Relaxed surfaces of Cu2SSeBa2Ca2Ga2O6 (Pmma)

Miller indices refer to the conventional cell with roughly a = 5.4 Å, b = 5.4 Å, c = 15.7 Å. A slab's termination, or an adsorbate's site, needn't be the most stable one. Unless it was free, the lattice is the bulk crystal's, which may come from another functional.

A (100) slab (8 Ba, 8 Ca, 8 Cu, 8 Ga, 24 O, 4 S and 4 Se atoms), relaxed in r2SCAN+rVV10 with the first 26 atoms held:
64
Lattice="5.4455 0 0 0 15.9887 0 0 0 26.6802" pbc="T T F"
Se 2.723 1.455 11.98
Ba 0 3.087 11.98
Ga 2.723 5.268 11.98
Ca 0 6.712 11.98
O 2.723 7.089 11.98
O 0 8.896 11.98
Ca 2.723 9.276 11.98
Ga 0 10.716 11.98
Ba 2.723 12.913 11.98
S 0 14.534 11.98
Cu 1.288 0 13.34
Cu 4.158 0 13.34
O 1.361 4.91 13.341
O 4.085 4.91 13.341
O 1.361 11.078 13.339
O 4.085 11.078 13.339
S 0 1.454 14.7
Ba 2.723 3.076 14.7
Ga 0 5.272 14.7
Ca 2.723 6.713 14.7
O 0 7.093 14.7
O 2.723 8.899 14.7
Ca 0 9.277 14.7
Ga 2.723 10.721 14.7
Ba 0 12.902 14.7
Se 2.723 14.533 14.7
O 4.154 5.194 8.092
O 1.4 10.811 8.085
Cu 4.409 0.085 8.545
Ba 2.964 3.12 8.778
Ba 0.133 12.83 8.788
Se 2.739 14.6 8.923
S 0.27 1.668 8.988
Ga 5.395 5.367 9.371
Ga 2.638 10.614 9.364
Ca 2.759 6.733 9.452
Ca 0.016 9.233 9.452
O 0.448 7.11 9.615
O 3.153 8.879 9.609
O 1.487 4.732 10.333
O 4.171 11.259 10.322
Cu 1.064 15.968 10.371
O 4.138 5 10.765
O 1.384 11.017 10.751
Cu 3.887 15.728 10.831
Cu 1.564 0.264 15.851
O 1.373 4.962 15.934
O 4.1 11.012 15.92
Cu 4.447 0.028 16.334
O 4.164 4.725 16.371
O 1.432 11.238 16.359
O 3.13 7.11 17.062
O 0.396 8.881 17.081
Ca 5.442 6.753 17.228
Ca 2.711 9.252 17.229
Ga 2.628 5.373 17.317
Ga 5.327 10.624 17.32
Se 2.852 1.403 17.742
S 5.346 14.339 17.667
Ba 0.157 3.163 17.907
Ba 2.774 12.851 17.939
Cu 1.217 15.898 18.162
O 1.396 5.184 18.603
O 4.073 10.802 18.588

A (112) slab (12 Ba, 12 Ca, 12 Cu, 12 Ga, 36 O, 6 S and 6 Se atoms), relaxed in r2SCAN+rVV10 with the first 48 atoms held:
96
Lattice="7.6967 0 0 -0.0089 17.7447 0 0 0 27.1444" pbc="T T F"
O 0.971 0.668 11.368
O 4.822 0.669 11.367
O 0.97 5.095 11.363
O 4.818 5.097 11.364
Ba 2.892 9.539 11.366
Ba 6.74 9.548 11.371
Ga 2.896 0.991 11.523
Ga 6.745 0.995 11.525
Ga 0.97 6.735 12.152
Ga 4.818 6.739 12.154
O 2.896 2.632 12.313
O 6.745 2.635 12.314
O 2.893 7.061 12.309
O 6.743 7.061 12.309
Ba 0.965 15.926 12.306
Ba 4.814 15.936 12.31
Cu 4.764 12.342 12.658
Cu 1.02 12.297 12.752
O 2.889 17.578 13.102
O 6.738 17.579 13.1
Ca 2.896 4.602 13.261
Ca 6.745 4.603 13.262
S 2.892 13.63 13.336
Se 6.74 13.631 13.337
S 0.97 10.175 13.808
Se 4.818 10.174 13.808
Ca 0.974 1.458 13.883
Ca 4.823 1.458 13.883
O 0.972 6.227 14.042
O 4.82 6.226 14.044
Cu 2.842 11.508 14.392
Cu 6.795 11.463 14.486
O 0.974 3.428 14.832
O 4.823 3.425 14.83
Ba 2.896 7.879 14.839
Ba 6.745 7.869 14.834
O 0.969 16.744 14.835
O 4.815 16.744 14.835
Ga 2.892 17.071 14.992
Ga 6.74 17.066 14.99
Ga 0.974 5.07 15.622
Ga 4.823 5.065 15.62
O 2.901 0.966 15.782
O 6.749 0.963 15.78
O 2.9 5.392 15.777
O 6.746 5.392 15.777
Ba 0.97 14.267 15.778
Ba 4.818 14.257 15.773
O 0.969 2.367 7.766
O 4.822 2.37 7.764
Ga 2.895 2.713 8.19
Ga 6.744 2.727 8.184
Ba 0.943 17.649 8.689
Ba 4.827 17.653 8.679
O 2.895 4.147 9.265
O 6.743 4.163 9.255
O 2.895 1.352 9.568
O 6.743 1.38 9.581
Cu 0.839 14.118 9.635
Se 2.895 15.289 9.553
S 6.714 15.382 9.642
Cu 4.922 14.041 9.67
Ca 2.895 6.178 10.078
Ca 6.742 6.19 10.076
Se 0.995 11.831 10.138
S 4.796 11.899 10.317
Ca 0.968 3.144 10.452
Ca 4.823 3.146 10.453
O 0.969 7.757 10.525
O 4.819 7.759 10.523
Cu 6.74 12.925 10.973
Cu 2.89 13.076 11.004
Cu 0.972 10.729 16.14
Cu 4.818 10.881 16.171
O 2.893 16.048 16.619
O 6.74 16.046 16.621
Ca 2.903 2.916 16.692
Ca 6.745 2.915 16.692
S 6.762 11.906 16.827
Se 2.867 11.974 17.006
Ca 0.967 17.627 17.067
Ca 4.816 17.615 17.069
S 4.844 8.423 17.503
Cu 3.022 9.687 17.51
Cu 6.637 9.764 17.474
O 0.975 4.708 17.577
O 4.824 4.68 17.564
Se 0.967 8.516 17.592
O 0.975 1.914 17.88
O 4.824 1.898 17.889
Ba 2.919 6.156 18.455
Ba 6.731 6.152 18.466
Ga 0.976 3.347 18.955
Ga 4.824 3.333 18.96
O 2.902 3.693 19.379
O 6.746 3.691 19.38

A (100) slab (8 Ba, 8 Ca, 8 Cu, 8 Ga, 24 O, 4 S and 4 Se atoms), relaxed in r2SCAN+rVV10 with the first 26 atoms held:
64
Lattice="5.4455 0 0 0 15.9887 0 0 0 26.6802" pbc="T T F"
Se 2.723 1.455 11.98
Ba 0 3.087 11.98
Ga 2.723 5.268 11.98
Ca 0 6.712 11.98
O 2.723 7.089 11.98
O 0 8.896 11.98
Ca 2.723 9.276 11.98
Ga 0 10.716 11.98
Ba 2.723 12.913 11.98
S 0 14.534 11.98
Cu 1.288 0 13.34
Cu 4.158 0 13.34
O 1.361 4.91 13.341
O 4.085 4.91 13.341
O 1.361 11.078 13.339
O 4.085 11.078 13.339
S 0 1.454 14.7
Ba 2.723 3.076 14.7
Ga 0 5.272 14.7
Ca 2.723 6.713 14.7
O 0 7.093 14.7
O 2.723 8.899 14.7
Ca 0 9.277 14.7
Ga 2.723 10.721 14.7
Ba 0 12.902 14.7
Se 2.723 14.533 14.7
O 1.269 10.896 8.007
O 1.3 5.181 8.094
Cu 1.069 0.094 8.547
Ba 2.497 3.113 8.777
Ba 0.009 12.844 8.78
Se 2.744 14.613 8.934
S 5.195 1.67 8.989
Ga 2.42 10.646 9.35
Ga 0.054 5.357 9.367
Ca 0.017 9.211 9.422
Ca 2.689 6.725 9.469
O 4.997 7.102 9.591
O 2.317 8.853 9.719
O 4.01 11.037 10.225
O 3.961 4.734 10.342
Cu 4.39 15.976 10.374
O 1.18 11.308 10.702
O 1.305 5.006 10.77
Cu 1.556 15.723 10.836
Cu 3.89 0.266 15.844
O 4.14 10.983 15.911
O 4.265 4.68 15.978
Cu 1.055 0.013 16.306
O 1.484 11.255 16.338
O 1.436 4.951 16.455
O 3.129 7.136 16.961
O 0.448 8.887 17.09
Ca 2.757 9.264 17.211
Ga 3.026 5.343 17.33
Ca 5.429 6.777 17.258
Ga 5.392 10.632 17.314
Se 2.701 1.375 17.746
S 0.251 14.319 17.691
Ba 5.437 3.145 17.9
Ba 2.949 12.876 17.903
Cu 4.377 15.895 18.133
O 4.146 10.807 18.587
O 4.176 5.093 18.673

A (111) slab (12 Ba, 12 Ca, 12 Cu, 12 Ga, 36 O, 6 S and 6 Se atoms), relaxed in r2SCAN+rVV10 with the first 36 atoms held:
96
Lattice="7.6967 0 0 3.8439 16.4453 0 0 0 26.5974" pbc="T T F"
O 2.893 9.195 11.214
O 6.743 9.195 11.214
O 0.971 2.748 11.642
O 4.822 2.748 11.641
Ga 2.896 3.095 11.725
Ga 6.745 3.1 11.726
Se 4.818 12.554 12.023
S 8.667 12.555 12.023
O 2.896 4.866 12.152
O 6.745 4.869 12.152
Cu 10.539 13.981 12.313
Cu 6.795 13.957 12.414
Ca 2.896 6.992 12.663
Ca 6.745 6.993 12.663
Ba 0.974 0.514 13.083
Ba 4.823 0.525 13.086
O 4.82 8.744 13.086
O 8.669 8.745 13.084
O 2.898 2.297 13.513
O 6.747 2.298 13.511
Ba 2.896 10.528 13.514
Ba 6.745 10.517 13.512
Ca 0.974 4.05 13.934
Ca 4.823 4.049 13.934
Cu 8.617 13.531 14.183
Cu 4.873 13.506 14.285
O 4.823 6.173 14.445
O 8.671 6.176 14.446
S 6.745 14.933 14.574
Se 10.593 14.933 14.575
Ga 4.823 7.942 14.871
Ga 8.671 7.947 14.872
O 2.9 8.294 14.956
O 6.746 8.294 14.956
O 0.978 1.847 15.383
O 4.824 1.847 15.383
O 0.968 3.656 7.817
O 4.824 3.659 7.817
Se 8.676 13.734 7.938
Ga 2.896 4.044 8.18
Ga 6.743 4.059 8.171
S 4.767 13.647 8.159
Cu 6.679 14.528 8.787
O 6.745 5.677 8.943
Cu 10.601 14.612 8.903
O 2.895 5.664 8.952
Ba 4.845 1.346 9.113
Ba 0.951 1.361 9.135
Ca 2.896 7.802 9.302
Ca 6.741 7.81 9.3
O 4.817 9.457 9.281
O 8.664 9.454 9.282
Ba 2.886 11.347 9.439
Ba 6.735 11.346 9.435
O 2.899 2.936 9.735
O 6.744 2.969 9.746
Ca 4.823 4.98 10.309
Ca 8.664 4.981 10.308
Cu 8.654 14.235 10.443
Cu 4.793 14.375 10.456
O 4.817 7.096 10.848
Se 6.757 15.891 10.778
S 10.58 15.878 10.789
O 8.668 7.091 10.85
Ga 4.818 8.924 11.155
Ga 8.668 8.918 11.154
Ga 2.9 2.124 15.444
Ga 6.75 2.118 15.442
O 6.75 3.946 15.75
O 2.899 3.951 15.747
S 4.831 11.609 15.808
Se 8.654 11.597 15.82
Cu 10.618 13.112 16.141
Cu 6.757 13.252 16.154
Ca 2.903 6.061 16.289
Ca 6.744 6.062 16.288
O 4.824 8.073 16.851
O 8.669 8.106 16.863
Ba 4.829 16.14 17.158
Ba 8.676 16.141 17.163
O 2.903 1.588 17.316
O 6.75 1.585 17.316
Ca 0.974 3.24 17.295
Ca 4.826 3.232 17.297
Ba 2.92 9.681 17.462
Ba 6.722 9.696 17.485
O 8.672 5.378 17.645
O 4.823 5.365 17.654
Cu 4.81 12.875 17.694
Cu 8.732 12.96 17.81
Ga 4.824 6.983 18.426
Ga 8.672 6.998 18.418
S 10.644 13.84 18.438
Se 6.735 13.753 18.66
O 2.903 7.386 18.781
O 6.743 7.383 18.78

A (001) slab (4 Ba, 4 Ca, 4 Cu, 4 Ga, 12 O, 2 S and 2 Se atoms), relaxed in r2SCAN+rVV10 with the first 20 atoms held:
32
Lattice="5.4392 0 0 0 5.4455 0 0 0 31.7887" pbc="T T F"
O 0.001 1.361 12.81
O 2.719 1.361 12.81
O 0.001 4.085 12.81
O 2.719 4.085 12.81
Ga 1.36 0 13.172
Ga 4.079 2.723 13.168
Ca 4.079 0 14.612
Ca 1.36 2.723 14.613
O 1.36 0 14.993
O 4.079 2.723 14.989
O 4.079 0 16.796
O 1.36 2.723 16.799
Ca 1.36 0 17.177
Ca 4.079 2.723 17.176
Ga 4.079 0 18.616
Ga 1.36 2.723 18.621
O 2.72 1.361 18.978
O 5.438 1.361 18.978
O 2.72 4.085 18.978
O 5.438 4.085 18.978
Cu 0.03 4.149 8.341
Cu 2.69 4.149 8.341
Se 4.079 2.419 8.634
S 1.36 0.12 9.244
Ba 1.36 2.717 10.917
Ba 4.079 0.009 10.951
Ba 1.36 5.437 20.837
Ba 4.079 2.729 20.871
S 4.079 5.325 22.544
Se 1.36 3.026 23.155
Cu 2.75 1.297 23.447
Cu 5.409 1.297 23.447

A (111) slab (20 Ba, 20 Ca, 20 Cu, 20 Ga, 60 O, 10 S and 10 Se atoms), relaxed in r2SCAN+rVV10 with the first 64 atoms held:
160
Lattice="7.6967 0 0 3.8439 16.4453 0 0 0 34.0804" pbc="T T F"
O 2.898 2.297 13.513
O 6.747 2.298 13.511
Ba 2.896 10.528 13.514
Ba 6.745 10.517 13.512
Ca 0.974 4.05 13.934
Ca 4.823 4.049 13.934
Cu 8.617 13.531 14.183
Cu 4.873 13.506 14.285
O 4.823 6.173 14.445
O 8.671 6.176 14.446
S 6.745 14.933 14.574
Se 10.593 14.933 14.575
Ga 4.823 7.942 14.871
Ga 8.671 7.947 14.872
O 2.9 8.294 14.956
O 6.746 8.294 14.956
O 0.978 1.847 15.383
O 4.824 1.847 15.383
Ga 2.901 2.199 15.468
Ga 6.749 2.195 15.467
S 4.823 11.654 15.764
Se 8.671 11.653 15.764
O 2.901 3.969 15.894
O 6.749 3.966 15.893
Cu 6.695 13.08 16.054
Cu 10.647 13.056 16.155
Ca 2.901 6.092 16.405
Ca 6.749 6.092 16.405
O 4.825 7.844 16.825
O 8.673 7.844 16.828
Ba 4.823 16.069 16.827
Ba 8.671 16.059 16.825
O 2.903 1.397 17.253
O 6.751 1.397 17.255
Ba 2.901 9.617 17.253
Ba 6.749 9.627 17.256
Ca 0.979 3.149 17.676
Ca 4.827 3.149 17.676
Cu 4.773 12.63 17.925
Cu 8.725 12.606 18.026
O 4.827 5.275 18.187
O 8.676 5.272 18.187
Se 6.749 14.033 18.316
S 10.597 14.032 18.316
Ga 4.827 7.046 18.614
Ga 8.676 7.042 18.613
O 2.902 7.394 18.697
O 6.752 7.394 18.697
O 0.98 0.946 19.125
O 4.83 0.947 19.124
Ga 2.905 1.294 19.208
Ga 6.754 1.299 19.209
Se 4.827 10.753 19.506
S 8.676 10.754 19.506
O 2.905 3.065 19.635
O 6.754 3.068 19.635
Cu 2.851 12.18 19.796
Cu 6.804 12.155 19.897
Ca 2.905 5.191 20.146
Ca 6.754 5.192 20.146
O 4.829 6.943 20.569
O 8.678 6.944 20.567
Ba 4.827 15.158 20.566
Ba 8.676 15.169 20.569
O 0.969 3.707 7.805
O 4.826 3.698 7.79
Se 8.667 13.77 7.86
S 4.745 13.664 8.093
Ga 2.902 4.073 8.181
Ga 6.74 4.086 8.177
Cu 6.659 14.535 8.707
Cu 10.586 14.628 8.86
Ba 4.843 1.337 9.02
Ba 0.953 1.36 9.041
O 2.901 5.673 8.994
O 6.74 5.685 8.989
Ca 2.897 7.812 9.331
Ca 6.74 7.821 9.327
O 4.818 9.42 9.278
O 8.661 9.413 9.276
Ba 6.732 11.347 9.385
Ba 2.876 11.35 9.385
O 2.905 2.896 9.674
O 6.739 2.928 9.691
Ca 8.667 4.981 10.344
Cu 8.607 14.243 10.342
Ca 4.823 4.982 10.351
Cu 4.795 14.386 10.391
Se 6.752 15.903 10.727
S 10.588 15.917 10.743
O 4.813 7.11 10.929
O 8.673 7.103 10.929
Ga 8.668 8.941 11.172
Ga 4.816 8.951 11.175
O 2.891 9.29 11.209
O 6.745 9.283 11.214
O 0.974 2.698 11.544
O 4.823 2.706 11.556
Ga 2.899 2.998 11.672
Ga 6.746 3.006 11.68
Se 4.811 12.528 11.907
S 8.657 12.557 11.896
O 2.894 4.799 12.11
O 6.749 4.806 12.118
Cu 10.494 14.003 12.14
Cu 6.798 13.946 12.362
Ca 2.895 6.965 12.708
Ca 6.747 6.969 12.71
Ba 0.978 0.494 13.037
Ba 4.821 0.505 13.041
O 4.819 8.789 13.122
O 8.67 8.786 13.119
O 2.906 0.455 20.962
O 6.757 0.451 20.959
Ba 2.902 8.747 21.043
Ba 6.755 8.736 21.04
Ca 0.985 2.276 21.372
Ca 4.829 2.272 21.37
Cu 8.622 11.74 21.719
Cu 4.926 11.683 21.941
O 4.827 4.435 21.962
O 8.682 4.442 21.97
S 6.763 13.13 22.185
Se 10.609 13.158 22.173
Ga 4.83 6.235 22.4
Ga 8.678 6.243 22.408
O 2.906 6.543 22.537
O 6.754 6.535 22.525
Ga 2.908 0.3 22.909
Ga 6.76 0.29 22.906
O 4.832 16.396 22.871
O 8.675 16.403 22.866
O 2.903 2.138 23.151
O 6.763 2.131 23.151
S 4.832 9.769 23.337
Se 8.669 9.783 23.353
Ca 2.909 4.26 23.736
Ca 6.753 4.259 23.729
Cu 2.929 11.301 23.69
Cu 6.813 11.443 23.738
O 4.837 6.313 24.39
O 8.672 6.345 24.406
Ca 0.983 1.429 24.749
Ba 4.848 14.336 24.696
Ba 8.688 14.339 24.696
Ca 4.837 1.419 24.754
O 6.759 16.274 24.805
O 10.602 16.266 24.803
Ba 2.926 7.881 25.039
O 0.978 3.568 25.087
O 4.836 3.555 25.092
Ba 6.734 7.904 25.06
Cu 4.834 11.059 25.221
Cu 8.761 11.151 25.373
Ga 4.836 5.155 25.904
Ga 8.674 5.168 25.899
S 2.978 12.022 25.987
Se 6.753 11.917 26.221
O 2.911 5.534 26.275
O 6.751 5.543 26.29

A (112) slab (20 Ba, 20 Ca, 20 Cu, 20 Ga, 60 O, 10 S and 10 Se atoms), relaxed in r2SCAN+rVV10 with the first 64 atoms held:
160
Lattice="7.6967 0 0 -0.0089 17.7447 0 0 0 34.0794" pbc="T T F"
S 0.97 10.175 13.808
Se 4.818 10.174 13.808
Ca 0.974 1.458 13.883
Ca 4.823 1.458 13.883
O 0.972 6.227 14.042
O 4.82 6.226 14.044
Cu 2.842 11.508 14.392
Cu 6.795 11.463 14.486
O 0.974 3.428 14.832
O 4.823 3.425 14.83
Ba 2.896 7.879 14.839
Ba 6.745 7.869 14.834
O 0.969 16.744 14.835
O 4.815 16.744 14.835
Ga 2.892 17.071 14.992
Ga 6.74 17.066 14.99
Ga 0.974 5.07 15.622
Ga 4.823 5.065 15.62
O 2.901 0.966 15.782
O 6.749 0.963 15.78
O 2.9 5.392 15.777
O 6.746 5.392 15.777
Ba 0.97 14.267 15.778
Ba 4.818 14.257 15.773
Cu 0.92 10.673 16.126
Cu 4.873 10.628 16.22
O 2.894 15.91 16.568
O 6.742 15.909 16.57
Ca 2.901 2.934 16.729
Ca 6.749 2.933 16.729
Se 2.896 11.962 16.804
S 6.745 11.961 16.804
Se 0.974 8.505 17.275
S 4.823 8.506 17.276
Ca 0.97 17.533 17.35
Ca 4.818 17.534 17.351
O 0.976 4.557 17.512
O 4.825 4.558 17.51
Cu 6.695 9.839 17.86
Cu 2.951 9.793 17.954
O 0.979 1.756 18.298
O 4.827 1.759 18.299
Ba 2.901 6.2 18.301
Ba 6.749 6.21 18.306
O 0.971 15.075 18.303
O 4.822 15.075 18.302
Ga 2.896 15.397 18.458
Ga 6.745 15.401 18.46
Ga 0.979 3.396 19.087
Ga 4.827 3.4 19.089
O 2.902 3.723 19.244
O 6.752 3.723 19.244
Ba 0.974 12.588 19.241
Ba 4.823 12.597 19.245
O 2.896 17.038 19.248
O 6.745 17.041 19.249
Cu 4.773 9.004 19.593
Cu 1.029 8.959 19.687
O 2.898 14.24 20.037
O 6.747 14.241 20.035
Ca 2.905 1.264 20.196
Ca 6.754 1.264 20.196
S 2.901 10.292 20.271
Se 6.749 10.293 20.272
O 0.969 2.419 7.764
O 4.825 2.422 7.764
Ga 2.896 2.728 8.217
Ga 6.746 2.742 8.215
Ba 0.944 17.658 8.604
Ba 4.829 17.662 8.594
O 2.896 4.12 9.346
O 6.746 4.137 9.342
O 2.897 1.311 9.505
O 6.744 1.342 9.526
Cu 0.832 14.122 9.542
Se 2.897 15.282 9.476
Cu 4.933 14.036 9.58
S 6.713 15.388 9.584
Se 0.985 11.821 9.982
Ca 2.897 6.121 10.156
Ca 6.745 6.135 10.152
S 4.806 11.884 10.184
Ca 0.97 3.134 10.534
Ca 4.824 3.135 10.533
O 0.971 7.687 10.478
O 4.822 7.68 10.469
Cu 6.743 12.907 10.915
Cu 2.887 13.067 10.892
Ba 2.909 9.514 11.077
Ba 6.733 9.512 11.093
O 0.974 0.627 11.245
O 4.821 0.627 11.246
Ga 2.898 0.926 11.46
Ga 6.745 0.923 11.47
O 0.98 5.064 11.553
O 4.813 5.065 11.554
Ga 0.975 6.798 12.201
Ga 4.819 6.799 12.204
Ba 0.98 15.905 12.228
Ba 4.797 15.905 12.233
O 2.896 2.577 12.276
O 6.746 2.574 12.289
O 2.897 7.123 12.329
O 6.745 7.109 12.329
Cu 1.036 12.194 12.536
Cu 4.725 12.293 12.515
O 2.89 17.576 13.082
O 6.738 17.564 13.078
S 2.871 13.579 13.237
Ca 2.897 4.575 13.293
Ca 6.747 4.576 13.295
Se 6.749 13.587 13.265
S 1 6.888 20.843
Se 4.819 6.88 20.814
Ca 0.973 15.892 20.787
Ca 4.82 15.891 20.784
O 0.981 2.891 20.997
O 4.829 2.903 21.002
Cu 2.835 8.273 21.544
Cu 6.842 8.174 21.564
O 0.984 0.145 21.804
O 4.83 0.148 21.79
Ba 6.77 4.562 21.847
O 0.974 13.344 21.751
O 4.822 13.357 21.751
Ba 2.891 4.561 21.852
Ga 2.896 13.669 21.878
Ga 6.748 13.668 21.876
O 2.89 15.402 22.526
O 6.754 15.402 22.525
Ga 0.981 1.796 22.62
Ga 4.831 1.799 22.609
O 2.906 2.095 22.835
O 6.756 2.095 22.833
Ba 0.962 10.953 23.002
Ba 4.834 10.955 22.986
Cu 0.984 7.4 23.188
Cu 4.825 7.56 23.164
Ca 2.901 17.333 23.545
Ca 6.743 17.332 23.546
O 2.899 12.78 23.602
O 6.745 12.787 23.611
S 6.762 8.583 23.896
Ca 0.973 14.346 23.923
Ca 4.822 14.332 23.928
Se 2.886 8.645 24.098
S 4.854 5.078 24.495
Cu 3.039 6.345 24.537
Cu 6.634 6.431 24.5
O 0.983 1.411 24.575
O 4.832 1.38 24.553
Se 0.974 5.184 24.603
O 0.974 16.346 24.734
O 4.822 16.33 24.737
Ba 2.927 2.809 25.476
Ba 6.739 2.804 25.486
Ga 0.975 17.738 25.863
Ga 4.822 17.725 25.864
O 2.911 0.303 26.316
O 6.752 0.3 26.316
